Relaxed structures: amorphous SiO2/HfO2 with an oxide layer of 50% In and 50% P

Each slab has the added oxide between SiO2 below and HfO2 above. Learned potentials melted, quenched and relaxed it. DFT then relaxed only its middle, for up to 12 steps.

A slab (Hf24In4O112P4Si24), relaxed in r2SCAN:
168
Lattice="10.5 0 0 0 10.5 0 0 0 30" pbc="T T F"
O 8.393 4.509 5.395
O 8.244 7.063 5.385
O 7.973 9.884 5.469
O 0.347 5.81 5.606
O 7.394 2.097 5.737
O 5.726 4.216 5.87
O 3.001 4.612 5.899
Si 9.213 5.822 5.921
O 9.852 1.128 6.073
Si 8.248 0.815 6.245
Si 7.237 3.66 6.173
Si 8.273 8.459 6.226
O 0.649 3.451 6.316
Si 1.443 4.853 6.409
O 4.195 2.248 6.506
Si 4.308 3.884 6.593
O 9.821 8.393 6.663
Si 0.405 1.994 6.953
O 1.873 1.411 7.204
O 9.158 5.789 7.548
O 1.326 9.439 7.473
Si 3.43 1.327 7.593
O 7.431 8.527 7.641
O 3.8 10.243 7.698
O 7.784 0.582 7.799
O 7.485 3.846 7.786
O 1.698 5.361 7.94
Si 0.031 8.687 8.066
O 4.382 4.26 8.197
O 10.147 2.132 8.349
O 3.086 7.684 8.26
Si 2.68 9.255 8.321
Si 8.338 4.94 8.644
Si 7.905 9.722 8.68
Si 1.965 6.646 8.879
O 0.535 7.417 8.936
O 9.495 9.501 9.01
O 3.798 1.893 9.066
O 1.762 3.4 9.343
Si 3.409 3.446 9.305
O 9.569 4.28 9.54
Si 0.164 3.098 9.571
O 7.497 5.768 9.754
O 2.2 9.592 9.834
O 7.048 9.836 10.012
O 2.563 6.233 10.337
O 4.513 10.139 10.623
O 3.879 4.026 10.701
O 5.245 6.252 10.957
O 0.136 2.457 11.076
Si 2.991 10.138 11.12
Si 6.007 10.342 11.127
Si 3.795 5.582 11.187
Si 6.723 5.555 11.193
O 6.55 3.945 11.351
O 2.411 1.092 11.468
O 6.23 1.383 11.504
Si 1.293 2.018 12.15
Si 6.213 2.75 12.38
O 2.748 9.081 12.361
O 6.213 9.381 12.407
O 7.42 6.12 12.532
O 2.079 3.244 12.825
O 3.529 5.408 12.774
O 4.794 3.039 13.137
O 0.494 1.183 13.293
O 3.541 9.892 13.346
Si 3.435 3.91 13.439
O 7.405 2.601 13.462
In 9.053 1.57 13.736
O 8.367 9.879 13.759
Si 6.715 9.462 13.903
O 0.373 9.108 14.348
In 7.597 6.083 14.552
O 5.974 0.248 14.674
In 2.025 10.151 14.659
O 6.615 8.167 14.807
Si 9.402 9.028 14.832
O 3.244 4.068 15.014
O 8.938 4.524 15.107
O 8.992 7.527 15.275
O 9.594 2.187 15.69
O 1.786 1.169 15.999
P 5.894 0.559 16.207
P 9.65 3.717 16.162
O 8.877 9.83 16.168
O 2.524 6.59 16.291
O 0.585 4.191 16.373
O 2.753 9.076 16.354
O 4.676 1.365 16.615
O 7.114 1.389 16.593
O 6.921 6.189 16.59
Hf 2.6 4.63 16.768
Hf 7.636 8.148 16.921
O 5.809 9.658 16.876
P 2.754 7.817 17.157
O 4.604 4.374 17.437
Hf 8.962 1.029 17.499
P 1.762 1.491 17.465
O 8.909 3.568 17.518
O 2.604 2.762 17.72
O 4.1 7.631 17.947
O 0.368 1.776 17.97
O 9.055 7.675 18.273
O 2.438 0.449 18.4
Hf 4.791 2.516 18.429
Hf 6.014 5.492 18.377
O 1.769 7.809 18.375
O 7.705 10.01 18.436
In 0.107 9.252 18.471
O 6.471 7.644 18.589
O 2.577 5.206 18.859
Hf 5.267 9.288 18.943
O 6.389 3.549 19.052
O 5.617 0.774 19.337
O 8.571 1.777 19.409
O 7.864 5.59 19.394
Hf 8.748 3.846 19.634
O 0.072 4.394 19.902
O 3.611 2.407 20.041
Hf 3.162 7.011 19.98
Hf 7.969 7.582 20.029
O 4.884 6.051 20.11
O 3.643 9.162 20.092
Hf 7.538 0.315 20.259
Hf 2.421 0.463 20.444
Hf 2.016 3.956 20.358
O 8.911 9.389 20.515
O 0.986 9.615 20.518
O 6.332 9.036 20.703
O 1.179 2.041 20.852
O 1.922 5.973 21.145
O 7.094 6.572 21.604
O 9.448 7.399 21.667
O 8.836 3.445 21.814
O 3.733 3.961 22.041
O 6.364 0.58 22.15
Hf 10.158 9.491 22.115
O 3.75 0.582 22.201
O 9.07 0.684 22.178
O 6.261 4.027 22.159
O 3.8 7.431 22.165
O 0.978 4.054 22.384
Hf 0.309 6.05 22.366
Hf 5.24 2.308 22.536
Hf 10.408 2.252 22.643
Hf 5.346 5.841 22.566
O 1.05 0.395 22.708
O 1.072 7.999 22.913
Hf 5.147 9.521 22.879
Hf 7.921 7.263 23.238
O 5.946 7.79 23.368
Hf 7.832 3.955 23.562
O 9.225 5.687 23.574
Hf 7.7 0.641 23.715
Hf 2.526 4.057 23.686
O 8.66 9.162 23.677
Hf 2.626 0.777 23.847
Hf 2.766 7.404 23.823
O 6.594 2.394 24.044
O 3.873 2.378 24.077
O 6.795 5.629 24.064
O 3.951 5.669 24.085
O 1.497 5.812 24.127
O 9.069 2.311 24.196
O 1.395 2.387 24.248
O 3.327 9.359 24.271
O 6.084 10.198 24.454

A slab (Hf24In4O112P4Si24), relaxed in r2SCAN:
168
Lattice="10.5 0 0 0 10.5 0 0 0 30" pbc="T T F"
O 4.413 2.258 5.367
O 3.94 5.146 5.417
O 2.058 3.404 5.556
O 4.41 7.723 5.671
O 2.868 0.084 5.828
O 1.858 6.798 5.826
O 5.436 10.142 5.758
Si 3.628 3.621 5.901
O 9.622 7.086 5.875
O 7.02 7.79 6.033
Si 4.308 0.776 6.116
O 0.536 1.276 6.064
Si 3.434 6.524 6.153
O 0.703 9.109 6.245
Si 5.616 8.594 6.322
O 10.113 3.799 6.396
Si 0.883 2.815 6.485
O 7.891 5.193 6.506
Si 0.564 7.515 6.503
Si 8.194 6.815 6.626
Si 1.424 10.497 6.564
O 8.135 2.381 7.218
Si 8.693 3.921 7.17
O 3.928 3.719 7.49
O 4.317 1.161 7.707
O 3.536 6.479 7.763
O 5.439 8.671 7.939
O 1.507 2.741 8.001
O 0.491 7.145 8.099
O 1.609 0.13 8.186
O 6.822 0.281 8.235
O 8.406 7.182 8.207
Si 4.563 2.6 8.444
Si 7.302 1.797 8.502
O 6.127 2.892 8.542
O 8.848 4.271 8.73
Si 1.221 1.483 8.988
Si 9.74 7.282 9.146
Si 6.03 9.64 9.089
O 10.137 1.598 9.192
Si 3.625 6.522 9.378
O 5.236 6.57 9.795
O 9.833 8.757 9.823
O 4.08 2.665 9.948
O 2.813 7.849 9.929
O 7.812 1.734 10.051
O 7.069 8.928 10.102
O 4.87 10.21 10.078
Si 8.807 4.713 10.275
O 3.066 5.275 10.252
O 9.676 6.111 10.296
O 1.892 1.464 10.452
Si 9.335 1.847 10.566
O 7.286 5.047 10.772
O 9.448 3.416 11.092
Si 6.03 6.027 11.098
Si 3.148 2.209 11.158
Si 9.989 9.424 11.304
O 9.802 0.562 11.462
Si 2.379 8.106 11.491
Si 7.142 8.742 11.711
Si 4.616 10.198 11.687
O 0.96 8.897 11.767
O 2.664 3.512 11.962
Si 3.146 5.151 11.962
O 6.582 7.256 12.024
O 4.002 1.154 12.08
O 4.884 5.367 12.086
O 3.564 9.053 12.105
O 2.397 6.659 12.213
O 8.685 8.912 12.156
O 6.099 9.853 12.392
O 3.162 4.968 13.722
O 1.12 1.824 14.163
O 6.75 5.181 14.283
In 4.831 5.94 14.317
O 8.068 8.424 14.748
In 2.312 3.448 14.818
O 4.339 7.865 14.867
O 9.403 0.876 14.954
In 7.535 10.294 15.072
P 0.451 0.954 15.2
O 8.441 3.521 15.184
O 1.109 10.077 15.303
P 7.722 4.823 15.374
O 3.706 2.182 15.639
O 8.763 5.905 15.631
O 0.881 4.545 15.71
O 5.366 9.994 15.786
O 6.996 1.583 16.003
P 4.93 8.516 16.114
O 4.474 4.957 16.204
Hf 5.134 1.494 16.647
O 0.42 1.629 16.616
O 6.101 7.718 16.647
Hf 8.464 7.799 16.576
Hf 8.949 2.235 16.778
O 6.906 4.712 16.77
O 0.066 7.662 16.789
Hf 0.012 5.41 17.146
In 1.466 9.103 17.069
O 3.745 8.754 17.156
O 8.047 9.648 17.195
P 5.419 4.684 17.346
O 9.454 3.781 17.815
O 5.294 3.231 17.885
O 8.756 6.449 18.184
O 1.563 5.433 18.351
O 5.298 5.662 18.476
O 5.28 0.749 18.553
O 8.506 1.315 18.577
O 2.076 10.399 18.586
Hf 7.457 9.933 19.115
Hf 3.955 9.622 19.203
O 5.849 8.671 19.349
O 8.724 8.707 19.846
O 3.064 2.947 19.878
O 0.428 3.068 20.023
Hf 1.719 1.413 20.119
Hf 1.806 4.677 20.085
Hf 8.796 6.763 20.131
O 3.469 8.033 20.074
Hf 5.426 2.157 20.172
Hf 9 2.326 20.231
O 7.078 3.147 20.221
Hf 5.074 6.823 20.162
O 10.471 5.708 20.649
O 3.579 0.506 20.654
O 6.865 0.638 20.654
O 10.366 0.717 20.65
O 3.567 5.523 20.693
O 6.986 6.099 20.654
O 1.735 1.814 22.291
O 5.237 1.812 22.289
O 8.737 1.812 22.289
O 1.735 7.065 22.299
O 5.235 7.063 22.294
O 8.74 7.061 22.297
O 1.738 4.539 22.491
O 5.237 4.538 22.49
O 8.739 4.537 22.489
O 1.738 9.787 22.488
O 5.238 9.786 22.486
O 8.742 9.785 22.489
Hf 3.488 0.401 22.774
Hf 6.99 0.399 22.773
Hf 10.489 0.401 22.776
Hf 3.487 5.653 22.782
Hf 6.989 5.65 22.78
Hf 10.488 5.653 22.783
Hf 1.737 3.065 23.877
Hf 5.237 3.063 23.875
Hf 8.738 3.063 23.875
Hf 1.738 8.317 23.881
Hf 5.239 8.316 23.878
Hf 8.74 8.315 23.88
O 3.49 1.77 24.245
O 6.988 1.771 24.243
O 10.485 1.769 24.248
O 6.986 7.022 24.248
O 3.487 4.211 24.305
O 6.988 4.211 24.303
O 10.488 4.21 24.305
O 3.493 7.021 24.254
O 10.486 7.02 24.257
O 3.487 9.463 24.301
O 6.99 9.463 24.3
O 10.49 9.462 24.304

A slab (Hf24In4O112P4Si24), relaxed in r2SCAN:
168
Lattice="10.5 0 0 0 10.5 0 0 0 30" pbc="T T F"
O 0.461 9.756 5.367
O 0.655 1.933 5.472
O 9.621 7.134 5.562
O 3.019 0.403 5.8
O 9.746 4.379 5.866
Si 1.363 0.512 5.976
Si 9.87 8.713 6.06
O 8.379 9.39 6.05
Si 10.28 2.947 6.457
Si 9.252 5.818 6.51
O 5.738 10.232 6.479
O 7.651 5.815 6.915
O 3.642 8.702 6.918
Si 4.124 10.233 6.857
O 8.962 2.128 6.995
O 4.944 6.432 6.993
Si 7.14 9.61 7.107
O 2.16 6.698 7.456
O 0.056 8.493 7.513
O 1.25 0.537 7.592
Si 3.674 7.267 7.628
Si 6.43 6.566 7.708
O 0.745 3.134 7.772
O 6.796 8.162 7.771
O 10.139 5.967 7.866
Si 0.728 7.141 8.109
O 7.773 0.113 8.221
O 4.055 0.388 8.35
Si 8.644 1.46 8.447
Si 0.999 1.764 8.629
O 10.075 1.266 9.24
O 6.143 5.999 9.229
O 3.961 7.389 9.223
O 2.253 1.853 9.604
O 1.031 7.369 9.631
O 7.945 2.388 9.654
Si 3.444 0.759 9.82
Si 4.813 6.342 10.108
O 4.013 5.009 10.515
O 2.78 9.964 10.561
O 4.554 1.386 10.796
O 9.169 7.686 10.868
Si 0.243 7.223 11.001
Si 8.033 2.574 11.282
O 5.097 7.148 11.459
O 0.322 5.762 11.563
O 7.918 4.141 11.764
O 9.107 10.145 11.762
O 2.251 3.479 11.911
O 1 8.364 11.88
Si 1.985 9.648 11.933
O 6.825 1.778 11.983
Si 3.574 4.373 11.96
Si 8.605 8.651 12.031
O 9.459 2.145 12.051
Si 5.208 1.87 12.217
O 7.007 8.72 12.166
O 1.076 0.457 12.31
O 4.834 3.453 12.45
Si 10.006 0.7 12.567
Si 6.032 7.542 12.683
In 0.905 4.508 12.992
O 3.185 5.653 12.976
O 6.935 6.252 13.078
O 2.96 9.168 13.131
Si 7.792 4.903 13.174
O 9.179 8.086 13.445
O 4.783 0.988 13.473
O 9.313 5.367 13.706
O 5.107 8.035 13.907
Hf 2.914 7.324 14.08
O 9.755 0.408 14.159
O 0.91 6.856 14.291
Si 9.786 6.877 14.29
O 7.163 3.97 14.353
O 1.128 3.332 14.691
In 4.539 9.946 14.703
O 3.902 6.326 15.576
P 9.522 0.175 15.677
O 2.945 8.864 15.662
O 9.135 6.944 15.765
Si 6.933 4.303 15.918
O 8.347 9.727 15.89
O 6.377 5.855 16.006
P 1.616 3.712 16.084
O 5.849 0.35 16.239
O 9.227 1.561 16.218
O 3.123 3.51 16.302
O 1.292 5.192 16.344
O 0.279 10.064 16.314
P 5.05 6.539 16.536
O 8.42 4.339 16.621
O 5.534 7.969 16.687
O 5.902 3.44 16.776
In 7.737 8.078 17.045
O 0.894 2.832 17.157
In 10.063 5.719 17.254
Hf 1.816 9.084 17.301
P 6.291 0.519 17.656
Hf 9.067 2.81 17.83
O 4.652 5.788 17.853
Hf 4.27 3.596 18.013
O 7.468 1.49 18.078
O 2.294 7.382 18.186
O 9.509 7.407 18.232
O 2.983 10.234 18.171
O 6.729 9.698 18.343
O 5.231 1.271 18.509
O 10.287 4.306 18.805
O 6.872 7.089 18.802
O 10.22 1.621 18.945
O 3.018 2.214 18.851
O 2.642 4.617 19.164
Hf 1.275 2.993 19.322
O 7.813 3.788 19.364
O 0.561 9.275 19.462
O 5.371 3.917 19.725
Hf 3.072 6.452 19.677
Hf 3.447 0.448 19.941
Hf 6.767 5.464 19.942
Hf 6.611 2.252 20.056
Hf 10.029 7.631 20.13
Hf 6.479 8.549 20.225
O 4.739 9.382 20.222
Hf 10.001 0.228 20.312
O 8.572 9.152 20.363
O 5.075 6.623 20.612
O 1.46 1.189 20.675
O 8.262 1.283 20.737
O 1.322 6.681 20.651
O 4.921 1.471 20.829
O 8.375 6.443 20.753
O 3.142 2.744 22.337
O 6.644 2.745 22.338
O 10.145 2.743 22.34
O 3.146 7.994 22.335
O 6.648 7.995 22.335
O 10.148 7.995 22.334
O 3.145 0.217 22.53
O 6.647 0.219 22.532
O 10.145 0.216 22.534
O 3.146 5.467 22.533
O 6.643 5.467 22.532
O 10.142 5.467 22.534
Hf 1.394 1.331 22.822
Hf 4.896 1.332 22.82
Hf 8.396 1.332 22.823
Hf 1.394 6.581 22.818
Hf 4.895 6.582 22.819
Hf 8.393 6.581 22.82
Hf 3.144 3.994 23.922
Hf 6.642 3.995 23.922
Hf 10.143 3.995 23.924
Hf 3.145 9.245 23.92
Hf 6.646 9.246 23.92
Hf 10.145 9.242 23.921
O 1.395 2.699 24.295
O 4.894 2.699 24.292
O 8.396 2.7 24.295
O 1.394 5.14 24.345
O 4.894 5.141 24.347
O 8.391 5.141 24.348
O 1.394 7.949 24.289
O 8.395 7.95 24.291
O 4.897 7.951 24.29
O 1.395 10.39 24.348
O 4.894 10.391 24.344
O 8.394 10.392 24.349

A slab (Hf24In4O112P4Si24), relaxed in r2SCAN:
168
Lattice="10.5 0 0 0 10.5 0 0 0 30" pbc="T T F"
O 3.448 8.718 5.453
O 0.634 7.739 5.608
O 6.03 9.548 5.583
O 8.596 8.468 5.942
O 4.009 0.845 6.05
O 7.993 0.663 6.215
Si 2.166 7.961 6.179
Si 4.506 9.771 6.165
O 9.42 3.087 6.333
O 9.349 5.873 6.425
O 2.666 6.396 6.405
Si 7.485 9.611 6.356
O 3.148 3.468 6.517
Si 9.773 7.464 6.498
O 10.472 0.589 6.599
Si 9.185 1.55 6.893
Si 3.411 1.947 7.112
Si 9.834 4.478 7.138
Si 2.521 4.906 7.113
O 0.948 4.583 7.287
O 1.863 9.152 7.294
Si 1.078 0.036 7.655
O 2.069 1.305 7.77
O 4.611 9.432 7.762
O 7.209 9.273 7.919
O 10.144 7.732 8.074
O 4.399 2.02 8.41
O 8.902 1.745 8.493
O 3.348 5.159 8.471
O 9.188 4.302 8.627
Si 5.838 8.989 8.717
O 0.243 10.16 8.995
O 5.655 7.423 9.105
Si 9.956 8.741 9.393
Si 9.165 2.94 9.566
Si 4.007 2.006 10.017
O 3.069 0.679 10.105
Si 3.449 5.012 10.064
O 8.54 9.029 10.145
O 6.112 9.819 10.061
O 7.44 5.811 10.316
O 3.272 3.431 10.368
Si 6.045 6.61 10.441
O 0.307 7.851 10.445
O 10.438 2.406 10.464
O 2.268 5.991 10.603
O 8.104 3.357 10.728
O 4.838 5.565 10.698
Si 1.674 7.391 11.106
O 2.646 8.675 11.083
Si 7.203 9.234 11.207
O 5.068 1.795 11.251
Si 2.577 10.289 11.343
Si 8.152 4.844 11.398
O 6.379 7.766 11.555
O 1.093 0.295 11.683
O 9.728 5.255 11.664
Si 0.018 1.492 11.809
O 9.107 0.837 12.227
O 6.185 10.169 12.398
O 3.572 0.011 12.585
Si 5.008 0.821 12.58
O 8.2 9.004 12.618
O 1.245 6.997 12.66
O 7.346 4.984 12.789
Si 10.495 5.882 12.948
O 0.354 2.402 13.128
Si 8.944 10.228 13.442
O 2.752 3.112 13.53
O 4.708 7.016 13.669
O 0.729 4.702 13.791
O 9.537 6.788 13.803
In 6.248 8.471 13.753
P 1.364 3.279 13.921
O 10.397 9.854 14.008
O 5.118 1.33 14.08
O 7.178 2.842 14.265
Si 7.059 4.407 14.282
In 1.104 8.381 14.446
O 8.002 0.174 14.658
O 5.554 4.92 14.777
P 4.583 6.13 14.903
O 3.151 5.59 15.12
O 7.269 7.521 15.242
O 8.075 4.955 15.418
Hf 6.609 1.372 15.465
O 1.027 2.991 15.463
O 5.589 9.538 15.51
Hf 9.13 6.697 15.804
O 0.737 6.907 15.809
O 2.692 8.586 15.768
O 2.162 0.845 16.178
O 4.777 6.95 16.2
Hf 3.9 10.17 16.415
P 1.198 1.922 16.638
Hf 2.611 6.743 16.756
O 5.037 1.22 16.877
O 10.281 1.381 16.885
O 8.741 8.247 17.048
Hf 6.688 8.349 17.007
O 7.197 2.605 17.067
In 7.649 4.569 17.548
O 9.391 5.77 17.565
O 7.271 10.341 17.713
O 1.68 2.675 17.866
O 6.619 6.548 17.973
O 4.435 9.254 18.062
O 3.742 5.465 18.275
O 1.338 6.622 18.26
Hf 9.258 0.43 18.371
Hf 6.105 1.42 18.66
O 4.836 3.136 18.662
O 10.395 9.455 18.672
Hf 9.908 7.531 18.769
P 4.249 4.396 19.259
O 7.938 1.606 19.463
O 7.794 4.611 19.628
O 2.752 0.642 19.887
O 10.438 1.454 19.903
O 8.312 7.686 19.858
Hf 1.756 2.307 19.954
Hf 6.821 6.493 20.024
O 2.948 4.086 20.082
Hf 1.97 6.193 20.125
Hf 3.995 9.485 20.105
O 3.007 7.784 20.194
O 5.403 0.554 20.312
In 9.001 3.137 20.316
O 5.244 4.939 20.283
O 0.369 4.139 20.503
O 0.369 7.334 20.519
O 5.541 7.945 20.513
O 1.648 2.553 22.15
O 1.651 6.041 22.144
O 6.9 6.045 22.148
O 1.65 9.544 22.149
O 6.901 9.539 22.15
O 6.898 2.542 22.151
O 4.373 2.542 22.343
O 9.621 2.547 22.341
O 4.375 6.042 22.34
O 9.624 6.045 22.337
O 4.375 9.541 22.341
O 9.626 9.547 22.343
Hf 0.239 0.798 22.633
Hf 5.489 0.791 22.634
Hf 0.242 4.296 22.631
Hf 5.49 4.293 22.633
Hf 0.242 7.793 22.628
Hf 5.493 7.791 22.634
Hf 2.905 2.544 23.732
Hf 8.155 2.544 23.734
Hf 2.906 6.041 23.729
Hf 8.158 6.042 23.731
Hf 2.906 9.541 23.731
Hf 8.156 9.542 23.732
O 1.612 0.799 24.103
O 6.862 0.793 24.104
O 1.613 4.299 24.106
O 6.864 4.296 24.104
O 1.614 7.793 24.1
O 6.865 7.794 24.107
O 4.052 0.79 24.156
O 9.303 0.795 24.159
O 4.055 4.292 24.157
O 9.306 4.294 24.156
O 4.055 7.791 24.157
O 9.306 7.792 24.153

A slab (Hf24In4O112P4Si24), relaxed in r2SCAN:
168
Lattice="10.5 0 0 0 10.5 0 0 0 30" pbc="T T F"
O 0.962 0.732 5.446
O 6.463 9.793 5.393
O 8.982 10.395 5.454
O 8.366 7.775 5.631
O 3.79 0.089 5.674
O 9.45 2.54 5.694
O 7.145 3.904 5.774
O 9.337 5.275 6.004
Si 7.912 9.303 5.972
Si 9.97 1.032 6.054
O 4.889 5.607 6.077
O 4.597 8.189 6.121
Si 5.062 9.721 6.231
Si 2.286 0.317 6.31
O 4.737 3.018 6.317
Si 8.681 3.822 6.341
Si 5.747 4.28 6.508
Si 9.066 6.73 6.685
Si 4.341 6.861 6.982
O 0.046 7.358 7.016
O 1.889 9.407 7.022
O 2.49 1.681 7.184
O 2.732 6.909 7.327
Si 3.699 2.698 7.506
Si 1.471 7.931 7.579
O 7.829 9.237 7.605
O 9.979 0.842 7.67
O 5.452 10.163 7.77
O 8.011 6.479 7.945
O 8.748 3.639 7.961
O 3.157 4.156 8.047
O 6.177 4.528 8.059
O 5.326 6.929 8.291
O 4.516 2.015 8.725
O 0.675 4.201 8.685
Si 6.609 5.971 8.666
Si 6.807 9.943 8.66
O 7.683 0.752 9.099
O 1.212 8.173 9.137
Si 9.317 0.784 9.158
Si 9.738 3.688 9.245
Si 2.172 4.35 9.274
O 9.756 2.188 9.867
O 2.432 5.848 9.852
O 9.831 9.935 9.929
O 6.431 9.151 10.024
Si 4.276 2.603 10.238
O 2.736 3.222 10.332
O 6.561 5.935 10.29
O 9.383 4.802 10.393
Si 0.356 8.751 10.363
O 5.354 3.76 10.58
O 10.164 7.401 11.023
O 4.554 1.483 11.34
O 4.117 9.058 11.295
O 1.469 9.437 11.32
Si 5.587 5.143 11.353
Si 10.102 5.821 11.472
Si 2.532 5.931 11.466
Si 5.745 9.135 11.506
O 1.101 5.233 11.85
O 4.058 5.537 11.774
Si 2.747 8.894 12.128
O 6.954 2.463 12.301
O 6.191 7.825 12.331
O 2.411 7.285 12.378
O 6.185 10.402 12.401
Si 5.726 1.472 12.528
O 6.341 5.324 12.831
O 9.2 5.65 12.803
O 9.728 2.341 12.947
In 8.188 3.736 13.211
O 0.113 10.458 13.545
O 1.604 1.972 13.628
Si 6.079 6.84 13.627
O 2.853 9.368 13.655
P 0.161 1.501 13.782
O 4.962 1.827 13.894
O 4.567 6.855 14.214
In 3.299 0.832 14.354
O 7.238 7.166 14.715
In 9.55 6.338 14.79
Hf 2.675 7.133 14.816
O 0.667 7.859 14.791
O 1.069 5.405 14.934
O 8.577 4.395 15.11
O 10.153 1.474 15.298
Hf 0.458 9.722 15.43
O 4.725 10.27 15.754
O 2.043 0.516 15.923
O 8.992 9.384 15.919
O 2.983 8.493 16.237
O 1.975 3.538 16.348
P 1.583 5.005 16.364
O 2.828 5.898 16.452
O 8.838 6.602 16.722
O 5.4 8.033 16.747
Hf 7.451 8.176 16.712
O 7.247 2.227 16.821
P 4.304 9.123 16.754
Hf 8.699 0.699 17.046
Hf 8.388 3.814 17.006
Hf 1.2 1.876 17.183
O 7.036 10.1 17.272
O 0.521 5.269 17.442
O 0.19 10.486 17.441
In 5.474 0.973 17.48
O 9.797 2.589 17.474
O 4.155 9.815 18.089
O 4.417 2.639 18.17
O 8.282 4.781 18.718
Hf 9.646 6.482 18.672
O 8.01 7.842 18.73
O 1.895 1.864 18.926
O 0.385 7.957 18.859
O 8.827 0.561 19.024
Hf 0.062 9.778 19.45
O 5.983 1.451 19.569
P 5.038 2.724 19.584
O 5.783 4.027 19.76
O 1.521 10.282 20.568
Hf 7.712 0.771 20.691
Hf 7.592 4.642 20.665
O 9.193 6.241 20.671
O 4.038 2.535 20.755
Hf 7.562 7.947 20.793
Hf 1.932 1.675 20.889
O 6.544 9.626 20.926
O 7.742 2.71 20.963
O 6.489 6.318 21.01
O 9.282 9.59 20.99
O 0.287 2.611 21.128
O 8.534 0.957 22.638
O 8.534 4.452 22.638
O 8.536 7.95 22.636
O 3.281 0.951 22.652
O 3.281 4.44 22.659
O 3.284 7.939 22.652
O 0.558 0.953 22.848
O 5.804 0.952 22.836
O 5.806 4.45 22.841
O 5.808 7.949 22.832
O 0.562 7.953 22.843
O 0.559 4.451 22.851
Hf 4.686 2.7 23.138
Hf 9.943 2.703 23.13
Hf 4.689 6.199 23.137
Hf 9.944 6.203 23.126
Hf 4.691 9.699 23.129
Hf 9.946 9.702 23.127
Hf 2.026 0.949 24.239
Hf 7.275 0.953 24.221
Hf 2.024 4.447 24.243
Hf 7.278 4.453 24.223
Hf 2.026 7.948 24.237
Hf 7.277 7.952 24.218
O 3.317 2.693 24.616
O 8.565 2.706 24.595
O 3.316 6.197 24.611
O 8.566 6.206 24.59
O 3.318 9.694 24.6
O 8.565 9.703 24.588
O 0.874 2.7 24.667
O 6.126 2.702 24.657
O 0.874 6.203 24.663
O 6.126 6.206 24.657
O 0.875 9.7 24.664
O 6.126 9.702 24.651
